Relaxed structures: amorphous SiO2/HfO2 with an oxide layer of 75% Ag and 25% Sc

Each slab has the added oxide between SiO2 below and HfO2 above. Learned potentials melted, quenched and relaxed it. DFT then relaxed only its middle, for up to 12 steps.

A slab (Ag6Hf24O102Sc2Si24), relaxed in r2SCAN:
158
Lattice="10.5 0 0 0 10.5 0 0 0 29" pbc="T T F"
O 3.55 8.438 5.413
O 6.117 7.909 5.475
O 8.722 7.001 5.646
O 0.806 8.001 5.607
O 2.307 5.9 5.854
Si 2.321 7.546 6.035
O 5.354 0.035 6.072
O 6.654 5.325 6.115
Si 4.986 8.916 6.1
Si 7.18 6.887 6.205
O 6.625 2.439 6.477
Si 10.06 7.42 6.512
O 7.717 10.283 6.941
Si 6.469 0.862 6.997
O 0.992 3.598 7.048
Si 6.401 3.985 7.058
Si 1.484 5.181 7.103
O 0.138 6.085 7.272
O 4.889 4.062 7.628
O 2.421 7.739 7.65
O 9.618 8.591 7.563
O 7.299 7.582 7.691
O 4.834 8.659 7.706
Si 8.091 9.01 7.928
O 7.447 4.266 8.257
O 2.571 5.163 8.329
Si 1.266 2.675 8.383
O 0.709 1.144 8.495
Si 3.432 8.661 8.5
O 2.777 10.134 8.493
O 6.251 1.048 8.622
O 2.889 2.609 8.574
Si 3.678 4.028 8.694
Si 1.572 0.19 9.479
Ag 9.694 6.257 9.53
O 8.049 9.192 9.514
O 0.689 3.409 9.722
Ag 6.799 5.813 9.762
Ag 8.733 3.439 9.887
O 3.587 7.997 9.987
O 0.738 9.426 10.028
Si 6.487 1.056 10.214
O 4.235 4.308 10.154
O 1.859 1.195 10.742
O 8.033 1.22 10.652
O 5.935 10.088 10.682
Si 7.209 9.093 10.905
O 5.69 2.225 10.963
Si 1.103 2.616 11.164
O 6.662 7.594 11.273
O 9.779 7.63 11.322
Si 3.262 7.531 11.524
Si 0.433 8.713 11.469
O 7.228 4.36 11.64
Si 3.651 4.381 11.68
O 2.254 3.562 11.813
O 3.379 5.965 11.817
O 10.19 2.416 11.867
O 1.787 7.989 11.955
Ag 8.739 5.815 12.075
Si 6.261 3.196 12.162
O 7.896 9.53 12.315
Sc 8.785 1.022 12.543
O 4.234 8.296 12.586
O 0.239 9.969 12.567
O 4.815 3.827 12.662
O 7.125 2.271 13.226
Hf 6.511 7.872 13.325
O 2.83 10.395 13.424
Si 1.24 0.026 13.806
O 5.582 6.261 13.921
Si 3.992 9.315 13.899
O 0.831 1.579 13.991
O 5.594 9.469 14.163
O 8.121 7.021 14.275
O 8.77 0.786 14.686
O 1.966 3.747 14.697
Ag 8.898 9.051 14.811
O 9.786 3.785 14.941
Si 0.665 2.872 14.989
O 2.424 6.257 15.023
O 0.773 9.712 15.132
O 7.049 4.308 15.215
Si 5.701 5.292 15.195
O 3.381 8.745 15.25
Hf 7.526 2.21 15.354
O 4.359 4.427 15.454
Hf 8.992 5.651 15.535
Si 2.781 4.821 15.601
O 5.815 1.436 15.837
O 10.432 6.862 15.855
Hf 1.756 7.851 16.06
O 0.779 2.225 16.482
O 5.969 6.174 16.53
Sc 10.356 0.396 16.906
Ag 5.055 8.237 17.029
O 8.514 1.983 17.196
O 2.368 4.545 17.18
O 8.377 5.586 17.45
O 2.922 7.168 17.46
Hf 5.115 1.376 17.645
O 1.296 9.48 17.59
O 3.224 1.714 18.046
O 5.894 3.113 18.03
O 9.246 9.602 18.13
O 5.898 10.035 18.113
Hf 6.419 4.967 18.165
Hf 1.677 2.949 18.31
O 0.027 7.154 18.798
O 0.235 1.355 18.857
O 10.295 4.011 18.904
O 4.978 5.859 19.015
Hf 8.98 2.395 19.113
Hf 3.064 6.05 19.064
Hf 7.533 9.449 19.07
Hf 9.302 5.754 19.267
Hf 0.591 8.923 19.264
O 7.774 4.245 19.644
O 7.752 0.828 19.747
O 2.374 4.236 19.71
O 7.757 7.542 19.664
O 2.238 7.812 19.807
O 3.766 9.448 21.347
O 3.763 2.459 21.353
O 9.012 2.456 21.351
O 3.764 5.947 21.351
O 9.012 5.953 21.351
O 9.018 9.45 21.351
O 1.233 2.451 21.542
O 6.484 2.453 21.545
O 1.234 5.95 21.542
O 6.485 5.951 21.548
O 6.489 9.449 21.54
O 1.238 9.451 21.549
Hf 2.35 0.703 21.832
Hf 7.602 0.703 21.828
Hf 2.353 4.202 21.834
Hf 7.602 4.202 21.834
Hf 2.353 7.7 21.829
Hf 7.605 7.7 21.833
Hf 5.015 2.451 22.938
Hf 10.264 2.451 22.936
Hf 5.016 5.949 22.939
Hf 10.266 5.95 22.937
Hf 5.018 9.448 22.931
Hf 10.265 9.45 22.938
O 3.719 0.704 23.303
O 8.966 0.705 23.304
O 3.72 4.208 23.312
O 8.97 4.208 23.309
O 3.722 7.702 23.302
O 8.973 7.703 23.308
O 0.909 0.703 23.361
O 6.16 0.698 23.352
O 0.913 4.199 23.359
O 6.164 4.198 23.363
O 0.915 7.699 23.359
O 6.165 7.703 23.36

A slab (Ag6Hf24O102Sc2Si24), relaxed in r2SCAN:
158
Lattice="10.5 0 0 0 10.5 0 0 0 29" pbc="T T F"
O 10.174 3.996 5.466
O 0.719 6.55 5.534
O 10.313 9.225 5.626
O 7.575 3.194 5.768
O 2.319 4.42 5.844
O 6.128 1.006 5.943
O 9.475 1.37 5.857
O 4.923 3.544 6.118
Si 0.816 5 6.098
Si 9.132 2.937 6.174
Si 0.765 8.012 6.237
O 2.261 8.677 6.297
Si 6.217 2.586 6.445
O 4.152 6.164 6.386
Si 10.264 0.127 6.511
O 5.412 8.695 6.52
Si 3.755 4.588 6.617
O 3.888 0.28 6.697
O 1.303 0.606 6.726
Si 5.433 10.312 6.838
Si 2.505 10.096 7.099
Si 4.936 7.294 7.263
O 0.504 5.069 7.696
O 6.242 6.45 7.71
O 9.269 3.171 7.778
O 0.287 7.834 7.782
O 9.679 10.195 7.973
O 6.409 2.52 8.07
O 8.171 8.088 8.131
O 3.454 4.271 8.181
O 6.099 10.469 8.321
Si 9.619 8.668 8.531
Si 9.75 4.507 8.563
O 4.032 7.667 8.567
O 8.523 5.543 8.69
Si 7.463 6.754 8.703
O 2.544 9.824 8.691
O 3.924 1.679 8.897
Si 3.134 2.953 9.05
Si 6.594 1.3 9.131
Si 3.377 8.764 9.538
O 8.057 0.858 9.764
O 1.919 3.084 10.041
O 10.136 4.226 10.087
O 9.906 8.421 10.089
O 6.897 6.973 10.197
O 4.501 9.537 10.41
O 5.925 1.883 10.545
O 2.367 8.018 10.535
O 10.249 1.773 10.937
Si 0.556 3.198 10.953
Si 8.886 0.963 11.161
Si 9.744 8.542 11.686
Si 6.928 7.184 11.797
O 9.298 10.079 11.912
Si 4.779 9.517 11.993
Si 6.202 1.7 12.125
Si 2.304 8.041 12.144
O 8.505 7.575 12.169
O 5.954 8.434 12.216
O 7.844 1.605 12.272
O 0.853 3.687 12.411
O 0.678 8.207 12.44
O 5.372 0.381 12.606
O 6.286 5.955 12.61
O 3.086 6.766 12.698
O 3.29 9.293 12.692
Ag 10.299 5.358 13.025
O 5.703 2.787 13.21
Hf 4.632 6.158 13.865
Ag 9.235 1.75 14.365
O 9.665 6.569 14.714
Si 5.992 2.972 14.83
Ag 3.433 0.72 14.862
Ag 7.618 7.352 14.936
O 5.394 7.536 14.924
O 2.976 5.734 15.037
O 5.229 4.433 15.127
Ag 8.547 4.794 15.057
O 7.536 3.019 15.168
O 2.668 2.958 15.456
Sc 1.012 6.242 15.5
O 5.341 1.81 15.785
O 0.331 1.459 15.871
O 0.392 4.215 15.997
Si 1.197 2.786 16.053
O 1.138 8.036 16.141
Ag 4.506 8.841 16.269
Hf 3.672 4.556 16.503
O 2.007 5.56 17.469
O 1.416 2.756 17.749
O 4.45 6.128 17.735
O 3.909 10.229 17.699
Hf 5.244 1.308 17.821
Hf 0.334 8.451 17.812
O 9.305 9.823 17.754
O 9.381 3.015 17.942
O 3.963 3.068 17.895
O 9.939 6.397 17.853
O 1.336 10.143 17.903
Sc 10.488 1.119 18.09
Hf 0.282 4.507 18.155
O 6.591 10.426 18.294
O 6.457 2.528 18.756
O 7.152 7.803 19.122
O 7.191 5.107 19.175
O 1.808 8.027 19.216
Hf 2.792 6.269 19.308
Hf 5.649 6.407 19.259
Hf 8.068 9.795 19.307
Hf 2.76 10.005 19.314
Hf 8.097 3.098 19.426
Hf 8.683 6.497 19.434
Hf 2.746 2.766 19.473
O 1.558 1.186 19.746
O 1.679 4.562 19.708
O 9.075 1.144 19.78
O 4.16 1.177 19.819
O 9.586 4.689 19.915
O 4.321 7.872 19.889
O 9.596 8.253 19.887
O 4.343 4.932 19.978
O 3.033 2.931 21.53
O 8.284 2.933 21.535
O 3.025 6.417 21.533
O 8.275 6.417 21.535
O 3.032 9.921 21.532
O 8.284 9.921 21.533
O 0.308 2.923 21.725
O 5.559 2.926 21.728
O 0.301 6.419 21.73
O 5.551 6.425 21.734
O 0.308 9.917 21.722
O 5.554 9.922 21.729
Hf 4.443 1.175 22.017
Hf 9.694 1.17 22.015
Hf 4.437 4.673 22.02
Hf 9.684 4.67 22.021
Hf 4.438 8.172 22.02
Hf 9.689 8.168 22.018
Hf 1.775 2.922 23.113
Hf 7.026 2.925 23.117
Hf 1.77 6.417 23.117
Hf 7.021 6.423 23.121
Hf 1.774 9.918 23.113
Hf 7.024 9.922 23.115
O 0.627 1.168 23.54
O 3.066 1.174 23.481
O 5.877 1.173 23.543
O 8.317 1.175 23.482
O 0.62 4.669 23.547
O 3.061 4.671 23.491
O 5.87 4.673 23.549
O 8.311 4.673 23.496
O 0.623 8.171 23.545
O 3.062 8.17 23.488
O 8.314 8.17 23.486
O 5.873 8.177 23.55

A slab (Ag6Hf24O102Sc2Si24), relaxed in r2SCAN:
158
Lattice="10.5 0 0 0 10.5 0 0 0 29" pbc="T T F"
O 3.506 0.895 5.485
O 6.03 0.002 5.612
O 0.724 1.404 5.636
O 8.492 1.073 5.713
O 3.828 8.836 5.924
Si 4.524 10.298 6.148
Si 2.151 1.126 6.368
Si 9.848 1.529 6.492
O 7.426 4.479 6.541
O 1.508 7.546 6.486
Si 7.138 0.727 6.558
O 4.62 3.964 6.597
O 1.972 4.996 6.694
O 9.909 5.659 6.776
O 9.697 3.078 6.899
Si 2.565 8.672 6.968
O 6.497 2.115 7.129
O 1.912 10.171 7.09
Si 6.124 3.7 7.2
Si 8.919 4.444 7.247
Si 0.924 6.165 7.16
O 2.488 2.455 7.264
Si 3.104 3.962 7.265
O 7.571 10.186 7.742
O 4.598 0.019 7.786
O 9.974 0.565 7.806
O 3.237 8.404 8.443
Si 8.942 10.105 8.624
O 6.092 4.233 8.744
O 3.309 4.565 8.73
O 0.801 6.593 8.729
O 8.658 4.427 8.866
O 9.435 8.549 8.858
Si 4.135 9.627 9.071
Si 10.43 7.56 9.726
O 5.515 9.094 9.674
Si 7.354 4.046 9.773
O 8.848 0.321 10.046
O 3.412 0.067 10.159
Si 3.483 4.893 10.312
O 7.337 2.517 10.355
O 4.717 5.939 10.601
O 0.887 8.577 10.565
O 9.654 6.585 10.773
O 7.116 5.143 10.948
O 2.202 5.695 10.905
Si 7.921 1.151 11.047
Si 5.993 9.193 11.209
O 3.545 3.564 11.286
O 6.737 7.767 11.335
Si 6.076 6.288 11.423
O 6.807 0.057 11.507
Si 3.582 0.017 11.776
O 9.383 4.06 11.819
Si 9.572 5.664 12.119
Si 1.169 8.9 12.139
O 4.641 9.319 12.124
O 4.259 1.365 12.34
O 8.798 1.545 12.33
O 2.087 10.254 12.337
Si 2 6.163 12.437
O 2.208 7.741 12.645
Si 4.034 2.916 12.721
O 0.524 5.754 12.892
Si 9.456 2.893 12.981
O 5.695 6.311 13.026
O 10.318 8.887 12.975
O 5.279 3.955 13.098
O 8.476 6.07 13.203
O 0.469 2.724 13.422
O 3.088 5.489 13.434
Si 4.634 5.334 13.801
O 3.427 2.851 14.235
O 8.463 3.233 14.254
Sc 7.314 4.91 14.307
Ag 9.651 10.211 14.414
Ag 1.463 1.156 14.478
Ag 10.277 7.543 14.782
O 4.96 5.644 15.338
Ag 0.705 3.754 15.359
O 6.083 3.36 15.593
O 3.035 0.497 15.747
Ag 4.238 7.697 15.88
O 9.342 0.922 16.031
Sc 7.642 2.111 16.03
Hf 4.375 2.166 15.972
O 7.697 5.599 16.038
O 5.89 0.839 16.13
O 0.013 6.208 16.362
Ag 2.179 5.7 16.94
Hf 6.029 5.022 17.258
O 4.312 3.677 17.398
O 0.245 3.921 17.47
O 0.683 9.231 17.547
Hf 2.456 10.395 17.535
O 7.774 3.621 17.565
Hf 9.2 5.384 17.584
O 4.211 9.129 17.577
O 7.645 9.175 17.662
Hf 9.631 0.242 17.904
O 7.715 1.123 17.892
O 3.928 1.25 18.002
O 1.044 1.265 18.049
O 4.786 6.442 18.034
Hf 5.999 10.473 18.002
O 7.335 6.231 18.378
O 9.657 6.946 18.886
O 2.272 6.92 18.956
Hf 0.57 2.97 19.126
Hf 4.308 2.833 19.244
Hf 4.05 7.823 19.188
Hf 7.83 7.952 19.18
Hf 0.732 8.111 19.226
Hf 7.697 2.635 19.32
O 5.929 1.516 19.414
O 9.502 1.687 19.385
O 5.934 4.088 19.507
O 2.456 3.612 19.621
O 9.376 4.22 19.594
O 5.918 8.983 19.592
O 2.483 9.438 19.56
O 9.457 9.401 19.601
O 0.696 0.68 21.204
O 4.191 0.678 21.208
O 7.694 0.679 21.21
O 0.697 5.928 21.2
O 4.182 5.929 21.2
O 7.687 5.928 21.196
O 0.696 3.402 21.403
O 4.194 3.402 21.401
O 7.698 3.403 21.398
O 0.69 8.654 21.395
O 4.19 8.653 21.401
O 7.691 8.652 21.392
Hf 2.444 4.52 21.689
Hf 5.944 4.518 21.682
Hf 9.447 4.517 21.685
Hf 2.44 9.77 21.689
Hf 5.941 9.77 21.692
Hf 9.442 9.77 21.688
Hf 0.696 1.931 22.792
Hf 4.195 1.933 22.791
Hf 7.697 1.935 22.791
Hf 0.69 7.184 22.785
Hf 4.188 7.18 22.786
Hf 7.689 7.183 22.781
O 2.443 0.639 23.163
O 5.944 0.64 23.165
O 9.449 0.64 23.162
O 2.447 3.082 23.219
O 5.948 3.082 23.211
O 9.445 3.083 23.218
O 2.441 5.89 23.162
O 5.937 5.889 23.151
O 9.441 5.892 23.152
O 2.437 8.333 23.215
O 5.942 8.33 23.213
O 9.438 8.332 23.212

A slab (Ag6Hf24O102Sc2Si24), relaxed in r2SCAN:
158
Lattice="10.5 0 0 0 10.5 0 0 0 29" pbc="T T F"
O 4.682 3.587 5.448
O 3.889 1.062 5.532
O 5.248 6.187 5.525
O 7.399 4.626 5.56
O 4.439 8.883 5.622
O 2.062 2.992 5.885
Si 5.783 4.693 5.943
O 0.279 1.008 5.964
O 9.86 3.636 6.136
Si 3.622 2.554 6.171
O 8.658 9.953 6.221
O 9.553 6.292 6.294
Si 5.192 7.603 6.32
Si 4.602 10.347 6.329
O 6.201 0.14 6.497
Si 0.587 2.57 6.457
Si 8.778 4.847 6.46
O 6.732 8.081 6.597
O 0.325 8.695 6.731
Si 10.162 10.208 6.762
Si 7.301 9.563 6.999
Si 10.303 7.266 7.385
O 5.727 4.439 7.536
O 4.367 7.405 7.69
O 3.867 2.398 7.791
O 4.069 10.345 7.874
O 8.222 4.952 8.007
O 1.017 6.368 8.001
O 0.714 2.523 8.072
O 10.142 0.188 8.316
O 9.318 7.638 8.63
O 7.586 9.566 8.602
Si 6.739 4.906 8.693
Si 4.22 1.172 8.816
Si 10.347 1.604 9.083
Si 4.479 6.776 9.164
O 3.25 5.707 9.31
O 5.978 6.188 9.31
O 8.938 2.34 9.398
Si 1.645 5.947 9.437
O 5.683 1.358 9.528
Si 8.512 8.655 9.6
O 6.855 3.895 9.915
O 3.214 0.978 10.069
O 0.962 4.64 10.162
O 4.28 7.911 10.284
O 1.349 7.201 10.42
O 0.607 1.421 10.468
Si 8.139 3.169 10.538
O 7.522 7.872 10.636
O 9.473 9.477 10.632
Si 6.158 1.18 11.085
O 9.071 4.289 11.249
O 6.498 10.146 11.347
O 7.434 2.078 11.524
Si 0.158 4.475 11.586
Si 3.453 0.747 11.661
Si 4.103 8.183 11.864
Si 6.968 8.71 11.919
O 4.849 1.541 12.021
Si 1.327 7.176 12.045
O 3.633 9.705 12.05
Si 0.686 1.56 12.071
Si 9.724 9.439 12.273
O 0.449 3.122 12.444
O 2.213 1.283 12.51
O 0.583 5.775 12.473
O 2.91 7.257 12.494
O 5.609 8.014 12.52
O 0.467 8.435 12.527
O 10.151 0.469 12.687
O 8.266 8.971 12.883
Ag 5.215 1.974 14.387
O 6.377 5.23 14.58
Ag 8.79 2.973 14.831
Ag 5.029 6.807 14.778
O 10.093 9.082 15.092
O 6.534 10.087 15.225
Ag 1.39 10.279 15.269
O 3.369 0.83 15.516
O 3.649 8.197 15.624
Sc 8.568 9.972 15.85
O 9.789 1.4 15.866
O 6.819 2.556 15.946
O 4.191 3.581 16.05
Hf 4.748 9.877 15.972
Hf 6.031 4.4 16.251
Ag 10.053 4.999 16.413
Ag 0.44 7.654 16.382
Hf 2.962 2.369 17.023
O 1.222 3.36 16.961
O 8.269 8.415 17.336
O 7.94 5.456 17.364
O 1.663 6.195 17.405
Sc 3.411 7.247 17.453
O 4.95 0.701 17.58
O 5.118 5.923 17.577
O 5.337 8.592 17.558
O 8.467 0.409 17.701
O 1.555 0.85 17.704
Hf 6.825 1.713 17.846
Hf 10.237 1.924 17.811
Hf 6.842 7.261 18.049
O 8.408 2.879 18.276
O 5.897 3.395 18.341
O 3.097 8.79 18.68
O 3.185 3.547 18.751
Hf 1.49 4.861 18.942
O 0.005 8.758 18.951
O 0.01 3.512 19.166
Hf 8.686 4.667 19.183
Hf 8.718 9.558 19.178
Hf 4.955 9.891 19.226
Hf 1.557 9.998 19.204
Hf 4.81 4.731 19.259
O 6.617 0.695 19.63
O 10.218 0.721 19.613
O 10.211 5.926 19.598
O 3.228 6.008 19.61
O 6.895 8.541 19.574
O 3.353 0.58 19.747
O 6.79 5.786 19.654
O 1.511 4.749 21.297
O 5.01 4.749 21.297
O 8.505 4.751 21.3
O 1.521 10 21.294
O 5.022 9.999 21.298
O 8.517 10.001 21.294
O 1.514 2.029 21.487
O 5.015 2.027 21.494
O 8.514 2.031 21.491
O 1.515 7.278 21.491
O 5.017 7.279 21.493
O 8.516 7.279 21.492
Hf 3.264 0.915 21.777
Hf 6.765 0.915 21.78
Hf 10.264 0.916 21.773
Hf 3.265 6.165 21.778
Hf 6.764 6.164 21.781
Hf 10.264 6.165 21.78
Hf 1.511 3.5 22.88
Hf 5.011 3.503 22.883
Hf 8.511 3.501 22.884
Hf 1.518 8.753 22.879
Hf 5.019 8.752 22.884
Hf 8.518 8.752 22.881
O 10.267 10.048 23.246
O 3.259 2.357 23.303
O 6.763 2.354 23.308
O 10.264 2.354 23.304
O 3.26 4.8 23.255
O 6.755 4.797 23.258
O 10.257 4.797 23.254
O 3.267 7.609 23.303
O 6.769 7.605 23.309
O 10.268 7.606 23.307
O 6.77 10.048 23.256
O 3.269 10.051 23.255

A slab (Ag6Hf24O102Sc2Si24), relaxed in r2SCAN:
158
Lattice="10.5 0 0 0 10.5 0 0 0 29" pbc="T T F"
O 6.951 3.549 5.449
O 6.337 0.711 5.519
O 4.456 2.57 5.82
O 8.089 6.135 5.775
O 9.718 8.455 5.832
Si 6.037 2.273 5.961
O 7.079 8.586 6.001
O 1.895 8.942 5.983
O 0.237 0.528 6.126
Si 7.242 4.876 6.422
Si 8.378 7.651 6.367
Si 0.393 9.435 6.425
Si 6.135 9.835 6.441
O 2.039 2.406 6.456
O 3.613 6.975 6.511
O 4.548 9.423 6.491
O 5.799 5.492 6.815
Si 3.227 8.515 6.838
O 9.952 2.892 6.947
Si 0.662 1.818 7.032
Si 3.451 2.865 7.076
O 3.433 4.455 7.358
Si 4.321 5.8 7.381
O 6.229 2.314 7.558
O 8.01 4.345 7.766
O 6.647 10.227 7.938
O 8.595 7.397 7.954
O 0.296 9.447 8.038
Si 8.977 3.139 8.23
O 2.76 8.645 8.412
O 3.767 2.085 8.493
Si 6.831 1.205 8.559
O 0.946 1.65 8.643
O 8.358 1.677 8.661
O 4.397 6.359 8.878
Si 1.286 8.733 9.1
O 0.512 7.299 9.277
Si 9.362 7.35 9.411
O 9.898 3.608 9.46
O 5.941 1.239 9.888
Si 4.339 1.541 9.896
Si 0.489 2.526 9.986
O 3.534 0.174 10.086
O 9.036 8.767 10.162
O 8.766 6.214 10.414
Si 4.008 6.252 10.427
Ag 5.933 9.083 10.39
O 1.385 9.453 10.524
O 1.781 3.266 10.579
O 3.9 4.732 10.83
O 2.7 7.085 10.971
O 10.256 1.634 11.108
O 4.125 2.325 11.265
Si 2.569 10.224 11.302
Si 3.068 3.525 11.527
O 4.992 7.118 11.471
Si 8.858 9.004 11.762
O 7.386 9.55 11.987
Si 8.975 5.981 12.054
Si 3.608 7.744 12.217
O 3.601 9.35 12.181
O 1.83 0.743 12.302
O 10.154 5.002 12.397
Si 0.182 0.891 12.491
O 9.986 9.92 12.467
O 9.216 7.591 12.576
O 7.641 5.569 12.89
O 2.777 3.676 13.077
Ag 1.474 5.71 13.349
O 3.119 7.322 13.639
O 10.307 1.575 13.863
Ag 6.903 10.079 13.931
Ag 4.244 4.787 14.214
Si 7.442 5.55 14.533
Ag 2.959 2.072 14.611
Ag 10.267 4.017 14.607
Sc 9.691 8.164 14.728
O 5.904 5.999 14.802
O 7.743 4.041 15.123
O 0.719 7.06 15.147
O 1.034 9.716 15.075
O 8.424 6.604 15.309
Hf 2.292 8.185 15.412
O 8.994 9.782 15.625
O 4.429 8.674 15.687
Hf 10.477 0.881 15.817
O 6.313 0.022 15.877
O 3.466 0.493 16.009
O 1.033 2.748 15.951
O 3.287 6.401 16.106
Si 4.816 10.141 16.292
Sc 5.254 6.972 16.478
O 8.732 1.55 16.842
Hf 7.598 3.234 16.955
O 6.987 8.097 17.227
O 5.952 2.243 17.296
O 6.413 5.148 17.364
Hf 7.821 10.041 17.394
O 1.138 0.921 17.501
O 1.929 8.325 17.549
O 1.12 4.864 17.573
Hf 1.991 2.933 17.809
O 4.729 10.046 17.938
Hf 2.667 6.174 17.961
Hf 7.891 6.481 17.982
O 8.81 4.421 18.116
Hf 2.67 10.376 18.104
O 3.572 4.31 18.324
O 9.463 9.347 18.251
O 4.504 6.726 18.451
O 3.412 1.641 18.734
O 9.588 6.765 18.947
Hf 5.478 1.434 19.046
O 6.976 0.131 19.164
Hf 10.455 4.891 19.194
Hf 5.369 4.972 19.163
Hf 0.362 8.389 19.168
O 1.078 3.204 19.53
O 6.383 3.208 19.611
O 6.868 6.359 19.626
O 1.462 6.557 19.616
O 1.625 9.891 19.683
O 0.169 1.382 21.276
O 5.418 1.382 21.282
O 0.169 4.883 21.277
O 5.418 4.881 21.283
O 0.17 8.381 21.278
O 5.419 8.381 21.282
O 2.696 1.377 21.478
O 7.944 1.377 21.478
O 2.696 4.877 21.476
O 7.945 4.878 21.477
O 2.697 8.377 21.474
O 7.947 8.376 21.478
Hf 1.584 3.127 21.761
Hf 6.832 3.127 21.766
Hf 1.584 6.627 21.76
Hf 6.833 6.627 21.766
Hf 1.584 10.127 21.761
Hf 6.833 10.126 21.767
Hf 4.169 1.375 22.867
Hf 9.421 1.376 22.862
Hf 4.168 4.876 22.866
Hf 9.42 4.877 22.863
Hf 4.169 8.375 22.865
Hf 9.421 8.375 22.864
O 0.216 3.128 23.233
O 5.465 3.129 23.241
O 0.217 6.63 23.235
O 5.464 6.63 23.24
O 0.216 10.13 23.234
O 5.465 10.129 23.239
O 3.024 3.128 23.289
O 8.276 3.127 23.289
O 3.023 6.626 23.288
O 8.275 6.626 23.291
O 3.024 10.126 23.289
O 8.276 10.126 23.29

A slab (Ag6Hf24O102Sc2Si24), relaxed in r2SCAN:
158
Lattice="10.5 0 0 0 10.5 0 0 0 28" pbc="T T F"
O 7.549 8.555 5.012
O 10.416 8.448 5.149
O 9.002 6.321 5.193
O 5.518 10.246 5.356
O 6.22 2.295 5.544
Si 8.935 7.883 5.553
O 3.552 1.296 5.654
O 8.865 1.651 5.737
O 2.024 6.709 5.806
O 2.268 9.375 5.765
O 0.997 1.225 5.882
Si 5.123 1.172 6.034
O 8.237 4.099 6.003
O 0.493 4.634 5.952
Si 1.264 8.144 6.053
Si 6.49 9.203 6.091
Si 9.44 5.14 6.222
Si 2.34 0.419 6.288
Si 7.66 2.62 6.256
Si 10.136 1.412 6.707
Si 1.809 5.321 6.672
O 5.609 8.139 6.946
O 3.163 4.462 6.974
O 7.305 10.165 7.139
O 8.773 8.165 7.162
O 9.89 0.076 7.585
O 0.75 8.021 7.602
O 5.156 1.197 7.672
O 10.246 2.674 7.735
O 9.471 5.821 7.699
O 2.434 0.303 7.898
O 7.465 2.416 7.86
Si 8.641 9.618 7.864
O 1.423 5.681 8.225
O 5.323 3.706 8.372
Si 4.047 4.688 8.367
O 4.529 6.225 8.378
Si 0.167 6.698 8.398
Si 5.025 7.752 8.422
Si 6.013 2.256 8.569
O 3.753 8.69 8.839
Si 3.01 10.06 9.218
Si 10.298 2.671 9.355
O 8.355 9.488 9.44
O 6.24 7.857 9.476
O 3.238 4.341 9.734
O 10.225 4.189 9.913
O 10.307 7.159 9.891
O 1.127 1.954 10.004
O 4.119 0.38 10.065
O 6.211 1.776 10.072
O 9.075 1.872 10.054
O 1.774 9.936 10.279
Si 7.277 8.703 10.362
Si 5.464 0.624 10.907
Si 1.286 0.753 11.107
O 6.345 9.772 11.191
Si 3.056 4.612 11.333
O 8.148 7.771 11.336
Si 9.72 7.285 11.416
Si 10.416 4.405 11.519
Si 9.151 1.699 11.681
O 1.492 4.523 11.805
O 3.64 6.033 11.764
O 10.36 0.554 11.902
O 9.689 5.759 12.021
O 3.786 3.385 12.132
O 2.36 1.14 12.242
O 7.75 1.222 12.214
O 9.741 3.121 12.267
O 5.04 1.127 12.387
O 0.063 8.27 12.355
Si 3.651 1.934 12.808
Ag 2.225 7.408 13.006
Ag 5.088 6.344 13.219
Hf 6.995 0.118 13.748
Sc 10.053 9.492 13.996
O 8.067 8.94 14.144
O 5.336 9.613 14.218
O 8.981 0.707 14.431
O 3.618 1.949 14.403
Ag 9.668 5.384 14.908
O 6.207 6.911 14.88
O 10.144 7.523 15.032
O 2.876 7.922 15.124
O 6.561 1.462 15.18
O 8.344 3.835 15.39
Hf 4.811 8.328 15.61
O 0.813 10.077 15.583
Ag 6.285 4.78 15.693
Hf 8.064 7.668 15.743
Hf 8.621 1.996 15.873
Hf 4.712 1.535 15.969
Sc 1.249 8.206 16.229
O 0.102 2.244 16.317
O 5.073 3.275 16.839
O 6.517 8.402 16.843
O 4.682 10.182 16.758
O 9.239 8.757 17.076
Hf 1.169 0.794 17.185
O 4.307 6.979 17.384
O 2.994 1.583 17.508
O 7.97 6.319 17.459
O 8.042 1.042 17.598
Ag 0.083 3.806 17.745
O 1.083 6.867 17.732
O 2.312 9.357 17.922
Hf 6.261 7.165 18.424
O 2.744 4.799 18.607
Hf 9.563 6.941 18.648
Hf 3.942 10.295 18.649
Hf 4.265 3.524 18.651
Hf 2.835 6.717 18.656
Hf 8.863 9.979 18.686
O 0.026 0.836 18.78
Ag 8.126 2.756 18.939
O 4.972 1.587 19.187
O 5.44 5.112 19.155
O 10.22 5.171 19.244
O 7.727 8.325 19.203
O 4.967 8.626 19.23
O 10.384 8.648 19.301
O 3.851 3.329 20.824
O 9.103 3.332 20.814
O 3.852 6.826 20.824
O 9.103 6.824 20.814
O 3.856 10.325 20.822
O 9.107 10.324 20.814
O 1.131 3.32 21.016
O 6.378 3.325 21.019
O 1.131 6.82 21.018
O 6.38 6.823 21.02
O 1.133 10.321 21.013
O 6.381 10.323 21.015
Hf 0.021 1.57 21.298
Hf 5.268 1.573 21.308
Hf 0.017 5.071 21.301
Hf 5.266 5.074 21.309
Hf 0.02 8.569 21.299
Hf 5.269 8.574 21.307
Hf 2.601 3.319 22.408
Hf 7.855 3.324 22.402
Hf 2.603 6.819 22.408
Hf 7.857 6.822 22.403
Hf 2.603 10.32 22.406
Hf 7.857 10.322 22.4
O 1.456 1.568 22.829
O 3.899 1.573 22.779
O 6.711 1.573 22.829
O 9.151 1.576 22.768
O 1.455 5.068 22.831
O 3.896 5.074 22.782
O 6.709 5.073 22.832
O 9.149 5.076 22.775
O 1.456 8.572 22.83
O 3.898 8.572 22.779
O 6.71 8.575 22.83
O 9.151 8.572 22.77
